Relaxed structures from a DFT study of an O vacancy holding one H in amorphous InGaZnO4 of low density (5.24 g/cm³)

They can include metastable forms and reference structures, such as a clean host or a free molecule. Learned potentials proposed many of the starting structures, and made any amorphous part.

A periodic cell (Ga24HIn24O95Zn24, charge -1), relaxed in HSE06:
168
Lattice="13.1051 0 0 0 13.1051 0 0 0 13.1051" pbc="T T T"
O 0.409 0.555 0.004
Zn 10.631 4.538 0.076
O 5.635 12.569 0.064
Zn 4.955 1.428 0.192
Ga 9.693 7.702 0.175
O 0.268 10.485 0.212
O 5.119 4.123 0.319
O 1.318 5.401 0.261
O 11.429 8.243 0.382
O 9.341 5.943 0.498
Zn 7.557 10.02 0.506
O 10.714 0.661 0.599
In 2.521 7.087 0.602
Ga 4.669 11.026 0.66
O 3.115 1.205 0.807
O 5.699 9.492 0.755
Zn 12.437 12.102 0.845
O 2.868 11.091 0.949
O 8.024 11.965 0.91
O 6.656 6.656 1.205
O 8.834 8.865 1.284
O 6.31 1.86 1.511
O 10.199 3.419 1.673
Ga 0.565 4.441 1.669
Ga 9.599 12.732 1.676
O 12.076 5.474 1.77
In 1.458 0.893 1.943
Zn 11.58 1.979 1.901
Ga 5.637 3.554 1.943
Ga 8.126 5.863 1.881
O 10.912 11.477 1.915
O 0.333 2.653 1.962
Zn 5.487 7.979 1.954
O 1.258 8.182 1.951
Zn 1.328 10.251 1.992
In 12.469 7.497 2.104
Zn 10.304 9.696 2.223
O 3.762 6.969 2.29
In 6.534 12.975 2.326
O 7.313 4.255 2.392
In 8.511 2.575 2.544
O 4.974 11.553 2.57
O 0.477 12.209 2.583
O 8.486 0.587 2.817
O 1.39 5.036 3.245
In 10.797 4.757 3.342
O 4.53 3.732 3.386
O 9.15 6.158 3.362
O 11.316 8.565 3.385
O 11.179 1.019 3.514
Zn 3.351 5.287 3.454
H 9.82 10.961 3.588
O 2.612 0.667 3.697
O 2.353 10.047 3.697
In 3.308 11.867 3.843
In 3.22 8.235 3.914
O 5.426 8.59 3.905
O 5.72 0.772 4.106
Zn 5.695 10.459 4.14
O 7.229 11.566 4.225
In 12.079 12.353 4.169
O 9.21 3.453 4.31
O 12.057 3.54 4.495
O 8.52 8.755 4.594
Ga 8.732 10.574 4.588
Ga 0.566 4.321 4.749
Zn 8.181 5.016 4.762
O 11.692 6.119 4.804
Zn 10.62 2.11 5.034
In 4.808 2.38 4.998
O 3.349 6.528 5
In 10.243 7.601 4.954
Zn 6.88 7.886 5.042
Ga 1.906 1.3 5.278
O 1.955 3.138 5.264
In 7.178 0.236 5.482
O 6.677 5.993 5.465
O 4.318 11.03 5.488
O 0.438 0.33 5.638
O 9.09 0.85 5.937
Zn 4.791 5.889 6.062
O 6.658 2.316 6.199
O 9.366 5.936 6.192
O 3.459 1.097 6.256
O 4.329 3.954 6.392
O 9.004 11.032 6.35
Zn 10.306 12.497 6.38
In 11.296 4.921 6.518
O 0.488 4.787 6.564
O 10.481 3.058 6.852
Ga 2.459 4.011 6.902
O 10.516 8.695 6.918
O 7.388 8.334 7.06
O 6.229 12.502 7.141
In 8.557 2.521 7.234
Ga 4.726 11.415 7.208
Ga 8.851 9.483 7.346
Ga 13.078 12.803 7.287
In 7.731 6.215 7.447
Zn 5.697 3.345 7.644
O 2.661 5.576 7.839
O 0.129 11.037 7.821
O 11.377 0.167 7.9
O 5.436 6.502 7.901
In 12.211 9.292 7.986
Ga 3.032 0.977 8.064
Zn 0.624 5.974 8.138
O 7.427 4.208 8.156
Zn 5.719 8.362 8.238
O 2.359 2.763 8.322
O 0.575 7.899 8.28
O 5.174 10.13 8.434
O 1.276 0.3 8.459
O 11.517 5.711 8.466
O 3.782 12.411 8.477
Ga 6.217 0.346 8.692
O 7.857 1.136 8.689
O 4.964 1.764 8.731
O 12.428 2.902 9.023
Ga 4.012 5.893 8.996
O 8.441 10.164 8.994
Ga 11.319 1.465 9.176
O 8.644 6.641 9.321
Zn 1.223 11.675 9.43
Ga 1.046 3.195 9.534
Zn 11.029 4.154 9.618
O 9.826 2.563 9.661
O 4.903 4.431 9.743
O 3.487 7.457 9.816
O 11.153 9.028 9.829
Zn 6.652 10.47 9.784
O 0.994 4.997 9.949
In 10.73 6.989 9.94
Zn 7.023 4.605 10.036
In 1.497 8.027 10.144
O 6.296 8.438 10.285
O 6.153 12.427 10.255
Ga 8.315 1.754 10.36
Ga 5.073 2.707 10.379
Zn 4.233 11.924 10.364
O 0.84 10.044 10.491
Ga 7.676 7.329 10.726
In 9.471 10.1 10.72
O 6.898 2.816 10.84
O 11.682 0.841 10.883
O 2.369 12.302 10.976
O 1.164 2.333 11.14
O 10.948 5.329 11.214
O 12.887 7.378 11.186
In 4.496 8.448 11.421
O 4.267 1.604 11.493
O 6.949 5.842 11.498
O 9.182 8.082 11.528
O 8.548 0.391 11.557
In 13.092 5.33 11.714
O 4.267 10.479 11.695
O 7.632 10.624 11.668
O 10.864 11.028 11.834
In 12.3 9.396 11.874
Zn 10.426 12.933 11.946
In 2.356 0.944 12.037
Ga 12.68 1.862 12.049
O 2.355 8.459 12.129
Ga 7.18 12.37 12.117
In 2.082 10.583 12.204
O 12.249 3.539 12.637
O 4.385 6.843 12.657
Ga 5.773 5.721 12.937

A periodic cell (Ga24HIn24O95Zn24, charge +1), relaxed in r2SCAN:
168
Lattice="13.1051 0 0 0 13.1051 0 0 0 13.1051" pbc="T T T"
O 5.586 12.649 0.004
Zn 4.949 1.923 0.141
Zn 10.684 4.529 0.104
Ga 9.69 7.635 0.126
O 0.267 10.475 0.143
O 5.153 4.026 0.331
O 1.301 5.407 0.284
O 11.422 8.147 0.28
Zn 7.461 9.946 0.416
O 9.319 5.868 0.464
O 5.575 9.372 0.522
Ga 4.663 11.031 0.531
In 2.481 7.113 0.605
Zn 12.453 12.081 0.622
O 3.182 1.345 0.809
O 2.864 11.246 0.852
O 7.931 11.867 0.865
O 10.793 0.026 0.983
O 6.585 6.572 1.128
O 8.674 8.704 1.219
O 6.346 1.988 1.576
O 10.206 3.253 1.629
Ga 0.463 4.35 1.59
O 12.01 5.466 1.757
Ga 8.106 5.92 1.849
In 1.498 0.876 1.873
Zn 5.487 7.955 1.869
O 1.205 8.257 1.921
Zn 11.491 1.783 1.996
O 0.219 2.547 2.046
Zn 1.432 10.282 1.955
Ga 9.414 12.222 2.033
Ga 5.649 3.694 2.054
In 12.412 7.544 2.063
In 6.427 13.033 2.077
O 3.744 7.043 2.281
O 0.353 12.116 2.396
In 8.45 2.526 2.504
O 7.324 4.335 2.527
Zn 9.75 9.661 2.486
O 5.159 11.398 2.455
O 8.338 0.518 2.848
O 1.346 4.939 3.184
In 10.764 4.719 3.321
O 9.158 6.218 3.327
O 11.242 8.693 3.328
O 4.423 3.794 3.38
Zn 3.251 5.402 3.425
O 2.527 10.207 3.613
O 2.362 0.484 3.717
O 11.06 0.898 3.668
O 5.616 8.593 3.777
In 3.381 8.393 3.938
In 3.674 11.99 3.881
O 5.345 0.552 4.018
Zn 6.039 10.428 4.042
In 12.283 12.447 4.027
O 9.184 3.413 4.3
H 11.403 10.054 4.262
O 7.521 11.569 4.303
O 11.994 3.499 4.537
O 8.738 9.011 4.47
Zn 8.109 4.999 4.642
Ga 0.551 4.23 4.69
O 11.717 6.119 4.741
Ga 9.149 10.825 4.8
O 11.149 10.875 4.786
In 4.58 2.333 4.913
O 3.366 6.633 4.972
In 10.256 7.574 4.954
Zn 7.057 7.997 4.97
Zn 10.587 2.081 5.123
O 1.885 2.991 5.247
In 7.084 0.296 5.268
Ga 1.718 1.164 5.295
O 6.7 6.083 5.366
O 4.577 10.881 5.424
O 0.164 0.234 5.685
O 9.001 0.864 5.934
O 6.537 2.313 5.972
Zn 4.816 5.914 5.952
O 9.363 5.9 6.121
O 3.326 0.938 6.184
O 4.237 3.966 6.288
O 0.524 4.747 6.516
In 11.305 4.904 6.473
O 9.087 11.115 6.608
O 10.457 3.052 6.892
Ga 2.396 4.003 6.876
O 10.487 8.612 6.945
In 8.461 2.626 7.039
O 7.426 8.368 6.969
Ga 4.812 11.385 7.149
O 6.267 12.542 7.052
In 7.717 6.229 7.364
Ga 8.874 9.464 7.415
Zn 9.412 12.801 7.438
Ga 12.85 12.808 7.42
Zn 5.601 3.366 7.516
O 2.644 5.571 7.819
O 5.455 6.509 7.811
O 0.017 11.04 7.783
Ga 2.969 0.902 8.009
O 7.36 4.172 8.001
In 12.195 9.245 7.988
O 11.191 0.16 8.146
Zn 0.627 5.965 8.118
O 0.606 7.891 8.221
Zn 5.682 8.352 8.21
O 2.386 2.715 8.294
O 1.178 0.3 8.418
O 11.549 5.708 8.43
O 5.238 10.14 8.425
O 3.701 12.317 8.367
Ga 6.31 0.342 8.621
O 8.072 0.972 8.591
O 5.013 1.71 8.589
Ga 4.027 5.912 8.93
O 8.448 10.167 9.043
O 12.448 2.845 9.082
O 8.616 6.537 9.279
Zn 1.275 11.635 9.324
Ga 11.297 1.481 9.414
Ga 1.089 3.17 9.533
Zn 11.063 4.168 9.575
O 4.937 4.404 9.568
O 9.834 2.622 9.764
O 3.571 7.491 9.769
O 11.141 9.021 9.848
Zn 6.643 10.424 9.806
Zn 7.059 4.579 9.914
O 1.014 4.974 9.911
In 10.718 6.962 9.934
In 1.574 8.029 10.079
Ga 5.066 2.684 10.208
Zn 4.245 11.885 10.232
O 6.164 12.461 10.191
Ga 8.353 1.72 10.325
O 6.298 8.394 10.259
O 0.873 10.044 10.4
O 6.897 2.761 10.651
Ga 7.655 7.26 10.687
In 9.468 10.085 10.783
O 2.392 12.331 10.869
O 1.232 2.315 11.143
O 12.947 7.38 11.107
O 11.58 0.914 11.154
O 10.999 5.297 11.217
O 4.304 1.696 11.445
O 6.926 5.75 11.43
O 9.164 8.021 11.481
In 4.546 8.44 11.499
O 8.538 0.401 11.59
O 4.283 10.515 11.61
O 7.576 10.625 11.63
In 0.035 5.362 11.693
In 12.319 9.347 11.822
O 10.854 11.006 11.934
In 2.467 0.906 12.026
Ga 12.789 1.927 12.107
O 2.39 8.492 12.114
In 2.087 10.613 12.119
Ga 7.113 12.387 12.055
Zn 10.323 12.9 12.163
O 4.295 6.703 12.574
O 12.386 3.59 12.775
Ga 5.726 5.644 12.843
O 0.49 0.548 13.088

A periodic cell (Ga24HIn24O95Zn24, charge +1), relaxed in HSE06:
168
Lattice="13.1051 0 0 0 13.1051 0 0 0 13.1051" pbc="T T T"
Zn 4.915 1.977 0.149
Zn 10.675 4.513 0.097
Ga 9.676 7.627 0.109
O 0.271 10.481 0.129
O 1.302 5.406 0.3
O 11.397 8.157 0.275
O 5.13 4.052 0.366
Zn 7.469 9.954 0.412
O 9.318 5.863 0.458
O 5.587 9.391 0.534
Ga 4.672 11.036 0.522
In 2.469 7.126 0.603
Zn 12.479 12.093 0.627
O 3.167 1.336 0.797
O 2.877 11.227 0.846
O 7.933 11.873 0.857
O 10.798 0.013 0.968
O 6.582 6.562 1.153
O 8.675 8.697 1.204
O 6.327 1.999 1.574
O 10.204 3.256 1.632
Ga 0.483 4.381 1.632
O 12.021 5.477 1.777
Ga 8.112 5.911 1.844
In 1.495 0.901 1.869
Zn 5.478 7.96 1.862
O 1.175 8.258 1.884
Zn 11.493 1.793 1.998
O 0.225 2.57 2.006
In 12.395 7.558 2.037
Zn 1.448 10.275 1.95
Ga 9.413 12.231 2.02
Ga 5.651 3.699 2.074
In 6.428 13.053 2.055
O 3.721 7.077 2.288
O 0.364 12.139 2.401
In 8.456 2.535 2.502
O 7.333 4.326 2.516
Zn 9.754 9.635 2.481
O 5.157 11.438 2.455
O 8.336 0.536 2.808
O 1.35 4.937 3.225
In 10.767 4.726 3.324
O 9.166 6.213 3.315
O 11.247 8.672 3.334
O 4.435 3.806 3.404
Zn 3.25 5.426 3.439
O 2.545 10.203 3.614
O 2.369 0.49 3.703
O 11.078 0.898 3.667
O 5.625 8.619 3.779
In 3.668 11.998 3.867
O 5.359 0.573 4.022
In 3.415 8.412 3.954
Zn 6.034 10.464 4.029
In 12.28 12.443 4.014
O 9.184 3.424 4.281
H 11.4 10.054 4.25
O 7.534 11.583 4.313
O 11.991 3.498 4.512
O 8.752 9.008 4.484
Zn 8.121 5.017 4.638
Ga 0.532 4.231 4.72
O 11.695 6.103 4.773
Ga 9.151 10.826 4.798
O 11.15 10.877 4.759
In 4.599 2.336 4.92
O 3.383 6.665 4.979
In 10.266 7.577 4.964
Zn 7.061 7.996 4.965
Zn 10.571 2.094 5.108
In 7.074 0.296 5.274
Ga 1.718 1.153 5.284
O 1.845 2.977 5.274
O 6.693 6.083 5.364
O 4.572 10.92 5.417
O 0.183 0.189 5.671
O 8.982 0.871 5.931
O 6.538 2.313 5.976
Zn 4.808 5.903 5.963
O 9.346 5.922 6.124
O 3.319 0.947 6.178
O 4.226 3.951 6.291
O 0.507 4.742 6.535
In 11.274 4.91 6.487
O 9.103 11.105 6.606
O 10.427 3.068 6.874
Ga 2.389 3.977 6.887
O 10.5 8.608 6.95
In 8.448 2.617 7.047
O 7.431 8.36 6.969
Ga 4.822 11.398 7.144
O 6.278 12.548 7.055
In 7.693 6.222 7.35
Ga 8.882 9.455 7.402
Zn 9.422 12.803 7.419
Ga 12.849 12.773 7.402
Zn 5.599 3.359 7.521
O 2.646 5.536 7.833
O 5.443 6.514 7.813
O 13.085 11.014 7.805
Ga 2.947 0.885 7.995
O 7.361 4.173 7.99
In 12.199 9.208 8.01
O 11.201 0.165 8.122
Zn 0.632 5.958 8.124
Zn 5.693 8.358 8.207
O 2.374 2.69 8.3
O 0.612 7.88 8.253
O 1.176 0.26 8.397
O 11.511 5.701 8.428
O 5.247 10.149 8.408
O 3.726 12.337 8.364
Ga 6.316 0.345 8.623
O 8.075 0.981 8.594
O 5.039 1.718 8.6
Ga 4.026 5.905 8.933
O 8.465 10.127 9.041
O 12.453 2.826 9.081
O 8.554 6.515 9.283
Zn 1.248 11.626 9.344
Ga 11.305 1.464 9.409
Ga 1.086 3.164 9.539
Zn 11.095 4.154 9.599
O 4.942 4.403 9.572
O 9.853 2.606 9.781
O 3.562 7.466 9.79
Zn 6.659 10.429 9.797
Zn 7.059 4.583 9.915
O 0.985 4.958 9.92
In 10.627 6.93 9.896
O 11.148 8.946 9.86
In 1.587 8.032 10.101
Ga 5.084 2.684 10.21
Zn 4.25 11.885 10.231
O 6.176 12.456 10.184
Ga 8.362 1.719 10.328
O 6.277 8.403 10.263
O 0.881 10.034 10.414
O 6.913 2.767 10.656
Ga 7.615 7.26 10.694
In 9.477 10.051 10.773
O 2.396 12.329 10.879
O 11.601 0.887 11.138
O 1.235 2.298 11.135
O 11.005 5.337 11.201
O 13.043 7.393 11.2
O 6.899 5.756 11.442
O 4.291 1.731 11.45
O 9.132 8.006 11.471
In 4.537 8.445 11.499
O 8.544 0.398 11.583
O 4.29 10.514 11.604
O 7.604 10.626 11.621
In 0.035 5.371 11.704
In 12.331 9.331 11.83
O 10.867 10.984 11.88
In 2.469 0.907 12.019
Ga 12.79 1.922 12.092
O 2.425 8.512 12.128
In 2.095 10.613 12.123
Ga 7.129 12.38 12.053
Zn 10.334 12.879 12.146
O 4.303 6.734 12.605
O 12.351 3.588 12.707
Ga 5.716 5.656 12.863
O 0.496 0.564 13.09
O 5.601 12.637 13.1

A periodic cell (Ga24HIn24O95Zn24, charge +1), relaxed in r2SCAN:
168
Lattice="13.1051 0 0 0 13.1051 0 0 0 13.1051" pbc="T T T"
Ga 9.637 7.538 0.038
O 5.683 12.653 0.048
Zn 5.015 1.712 0.134
Zn 10.671 4.514 0.067
O 0.25 10.517 0.218
O 5.098 3.908 0.259
O 1.363 5.336 0.32
O 9.203 5.778 0.34
O 11.334 8.074 0.316
O 5.567 9.376 0.511
Zn 7.491 10.011 0.49
Ga 4.655 11.056 0.531
In 2.396 7.153 0.607
Zn 12.453 12.146 0.672
O 3.194 1.33 0.81
O 2.857 11.311 0.868
O 10.813 0.129 0.965
O 6.371 6.453 1.095
O 8.47 8.488 1.118
O 8.064 11.794 1.067
O 6.339 1.923 1.608
O 10.164 3.327 1.609
O 12.013 5.432 1.635
Ga 0.522 4.422 1.699
Ga 7.947 5.831 1.669
Zn 5.459 7.952 1.846
In 1.494 0.927 1.887
Zn 11.512 1.901 1.889
O 1.127 8.282 1.91
O 0.253 2.63 2.014
Ga 5.576 3.614 1.989
Zn 1.41 10.314 1.969
In 12.354 7.541 2.157
Ga 9.528 12.312 2.183
In 6.543 12.951 2.15
O 3.692 7.106 2.285
O 5.128 11.396 2.438
In 8.449 2.558 2.497
O 7.237 4.306 2.514
H 11.12 9.95 2.47
O 0.36 12.212 2.457
Zn 9.284 8.387 2.794
O 8.388 0.595 2.947
O 11.138 9.127 2.982
O 8.974 6.36 3.124
In 10.684 4.91 3.23
O 1.36 5.045 3.278
O 4.401 3.771 3.37
Zn 3.301 5.445 3.434
O 11.223 1.161 3.635
O 2.524 10.245 3.599
O 2.476 0.699 3.725
O 5.674 8.568 3.778
In 3.653 12.053 3.849
O 11.651 6.734 4.042
In 3.406 8.446 3.956
Zn 5.996 10.431 4.025
In 12.171 12.51 4.035
O 5.407 0.469 4.053
O 7.528 11.519 4.125
O 9.193 3.574 4.24
Zn 8.018 5.043 4.503
O 11.881 3.911 4.628
O 8.874 8.943 4.605
Ga 9.247 10.876 4.646
Ga 0.493 4.552 4.823
In 4.734 2.285 4.867
O 3.427 6.674 4.981
Zn 7.061 8.041 5.05
Zn 10.566 2.212 5.051
In 7.176 0.174 5.294
Ga 1.726 1.346 5.284
O 10.964 11.452 5.273
O 6.751 6.095 5.4
In 10.507 7.745 5.379
O 4.537 10.878 5.395
O 1.624 3.2 5.55
O 0.262 0.293 5.625
O 9.059 0.842 5.883
O 6.61 2.246 5.968
Zn 4.848 5.943 5.975
O 9.531 5.997 6.097
O 3.327 1.169 6.202
O 4.383 3.954 6.25
O 0.115 5.402 6.406
O 8.739 11.095 6.478
In 11.226 4.803 6.645
Zn 10.024 12.523 6.78
O 10.456 2.934 6.894
Ga 2.666 3.896 6.959
O 7.454 8.32 7.008
O 6.207 12.559 7.035
In 8.486 2.471 7.132
Ga 4.803 11.36 7.127
O 10.544 8.781 7.185
In 7.765 6.191 7.335
Ga 13 12.845 7.344
Ga 8.794 9.557 7.426
Zn 5.705 3.294 7.505
O 2.631 5.519 7.774
O 5.44 6.487 7.825
O 0.156 11.086 7.805
O 11.314 0.154 8.021
Ga 3.038 0.932 8.03
O 7.422 4.16 7.976
Zn 0.643 6.002 8.165
Zn 5.617 8.316 8.257
In 12.309 9.365 8.269
O 3.707 12.313 8.346
O 1.246 0.381 8.412
O 2.48 2.744 8.416
O 0.619 7.91 8.379
O 5.263 10.124 8.389
Ga 6.311 0.335 8.606
O 5.01 1.71 8.603
O 11.399 5.674 8.551
O 7.966 1.094 8.675
Ga 4 5.904 8.943
O 12.432 2.874 9.055
O 8.455 10.129 9.108
Ga 11.279 1.467 9.303
O 8.487 6.484 9.305
Zn 1.295 11.701 9.356
Ga 1.072 3.191 9.533
O 4.911 4.393 9.565
O 9.85 2.62 9.78
Zn 11.094 4.159 9.79
O 3.593 7.493 9.777
Zn 6.641 10.421 9.808
Zn 7.048 4.605 9.885
O 0.978 4.996 9.917
In 10.534 6.971 9.909
O 11.178 8.966 10.02
Ga 5.07 2.687 10.238
In 1.633 8.066 10.2
Zn 4.223 11.919 10.229
O 6.162 12.437 10.173
O 6.242 8.449 10.288
Ga 8.335 1.777 10.372
O 0.824 10.076 10.438
O 6.888 2.835 10.725
Ga 7.543 7.266 10.705
In 9.474 10.104 10.847
O 2.379 12.373 10.873
O 11.588 0.809 11.024
O 1.221 2.319 11.121
O 11 5.443 11.286
O 4.354 1.58 11.413
O 6.79 5.766 11.411
O 0.09 7.41 11.418
O 9.084 8.013 11.435
O 8.515 0.439 11.628
In 4.564 8.49 11.6
O 4.305 10.595 11.634
O 7.585 10.657 11.684
In 0.044 5.358 11.755
Ga 7.073 12.419 11.947
In 2.459 0.96 12.033
Ga 12.746 1.86 12.007
In 12.317 9.304 11.96
O 10.848 11.001 12.014
In 2.052 10.698 12.149
O 2.478 8.627 12.191
Zn 10.316 12.908 12.165
O 4.152 6.668 12.523
O 12.25 3.514 12.567
Ga 5.544 5.564 12.775
O 0.486 0.573 13.077

A periodic cell (Ga24HIn24O95Zn24, charge +1), relaxed in HSE06:
168
Lattice="13.1051 0 0 0 13.1051 0 0 0 13.1051" pbc="T T T"
Ga 9.64 7.536 0.023
O 5.686 12.644 0.044
Zn 4.996 1.707 0.145
Zn 10.677 4.507 0.059
O 0.25 10.514 0.211
O 5.087 3.927 0.277
O 1.355 5.352 0.323
O 9.207 5.779 0.33
O 11.332 8.073 0.309
O 5.575 9.394 0.527
Zn 7.495 10.009 0.478
Ga 4.661 11.059 0.536
In 2.392 7.16 0.609
Zn 12.479 12.149 0.687
O 3.176 1.305 0.806
O 2.865 11.273 0.87
O 10.816 0.098 0.965
O 6.377 6.454 1.111
O 8.482 8.486 1.1
O 8.05 11.799 1.057
O 6.322 1.921 1.607
O 10.171 3.32 1.597
O 12.017 5.435 1.642
Ga 0.525 4.431 1.702
Ga 7.956 5.829 1.655
Zn 5.45 7.955 1.842
In 1.49 0.942 1.893
Zn 11.51 1.893 1.898
O 1.111 8.273 1.897
O 0.257 2.637 1.996
Ga 5.58 3.613 1.993
Zn 1.423 10.297 1.975
In 12.346 7.546 2.146
Ga 9.52 12.299 2.177
In 6.551 12.962 2.155
O 3.679 7.126 2.29
O 5.119 11.437 2.446
In 8.457 2.568 2.476
O 7.249 4.299 2.487
H 11.114 9.968 2.514
O 0.366 12.228 2.47
Zn 9.289 8.4 2.777
O 8.4 0.614 2.9
O 11.143 9.124 2.98
O 8.979 6.358 3.106
In 10.69 4.917 3.221
O 1.36 5.026 3.291
O 4.425 3.777 3.387
Zn 3.295 5.453 3.441
O 2.543 10.235 3.613
O 2.465 0.686 3.729
O 11.256 1.172 3.652
O 5.673 8.593 3.787
In 3.646 12.059 3.852
O 11.636 6.748 4.025
In 3.426 8.449 3.964
Zn 5.984 10.463 4.023
In 12.183 12.523 4.042
O 5.416 0.492 4.067
O 7.519 11.55 4.133
O 9.197 3.588 4.204
Zn 8.026 5.061 4.48
O 11.871 3.932 4.626
O 8.873 8.952 4.587
Ga 9.257 10.899 4.613
Ga 0.484 4.545 4.834
In 4.755 2.295 4.879
Zn 10.537 2.228 5.04
O 3.446 6.689 4.982
Zn 7.068 8.036 5.041
In 7.161 0.175 5.315
Ga 1.729 1.342 5.288
O 10.976 11.473 5.264
O 6.759 6.094 5.406
In 10.495 7.753 5.351
O 4.532 10.921 5.402
O 0.284 0.271 5.636
O 1.608 3.193 5.564
O 9.038 0.851 5.886
O 6.61 2.247 5.987
Zn 4.851 5.935 5.985
O 9.532 6.016 6.085
O 3.324 1.191 6.209
O 4.384 3.946 6.258
O 0.091 5.405 6.404
O 8.755 11.088 6.453
In 11.209 4.815 6.638
Zn 10.026 12.53 6.76
O 10.418 2.966 6.877
Ga 2.674 3.864 6.965
O 7.468 8.312 7.003
In 8.475 2.463 7.149
O 10.553 8.785 7.146
Ga 4.814 11.371 7.136
O 6.223 12.56 7.055
In 7.777 6.186 7.327
Ga 12.997 12.818 7.345
Ga 8.804 9.559 7.402
Zn 5.708 3.294 7.52
O 2.637 5.488 7.776
O 5.431 6.493 7.828
O 0.114 11.066 7.836
O 11.318 0.161 8.013
Ga 3.026 0.919 8.029
O 7.426 4.168 7.974
Zn 0.672 6.006 8.143
Zn 5.655 8.322 8.247
In 12.296 9.328 8.252
O 1.25 0.337 8.408
O 2.46 2.721 8.417
O 0.625 7.908 8.389
O 5.272 10.125 8.379
O 3.74 12.332 8.357
O 11.345 5.662 8.543
Ga 6.302 0.339 8.623
O 5.016 1.719 8.621
O 7.952 1.106 8.688
Ga 4 5.904 8.942
O 12.431 2.852 9.06
O 8.466 10.116 9.088
Ga 11.284 1.449 9.316
O 8.462 6.485 9.302
Zn 1.258 11.69 9.389
Ga 1.064 3.186 9.538
O 4.907 4.393 9.57
O 9.858 2.597 9.796
Zn 11.098 4.146 9.783
O 3.566 7.467 9.8
Zn 6.653 10.426 9.802
Zn 7.041 4.609 9.889
O 0.954 4.986 9.912
In 10.509 6.947 9.907
O 11.178 8.923 10
Ga 5.076 2.691 10.25
In 1.623 8.068 10.211
Zn 4.223 11.917 10.244
O 6.167 12.434 10.183
O 6.233 8.451 10.293
Ga 8.335 1.774 10.383
O 0.826 10.064 10.463
O 6.893 2.84 10.731
Ga 7.529 7.267 10.706
In 9.479 10.076 10.818
O 2.377 12.36 10.897
O 11.6 0.801 11.033
O 1.223 2.302 11.114
O 11.011 5.444 11.277
O 4.335 1.605 11.424
O 6.777 5.776 11.419
O 0.103 7.413 11.435
O 9.078 8.003 11.424
O 8.517 0.435 11.631
In 4.549 8.488 11.588
O 4.301 10.579 11.636
O 7.612 10.656 11.671
In 0.047 5.367 11.751
In 2.453 0.956 12.031
Ga 12.752 1.862 12.007
In 12.318 9.302 11.958
O 10.851 10.979 11.96
Ga 7.088 12.407 11.961
O 2.479 8.619 12.194
In 2.057 10.682 12.161
Zn 10.322 12.887 12.163
O 12.26 3.522 12.54
O 4.168 6.698 12.555
Ga 5.543 5.575 12.791
O 0.489 0.587 13.086
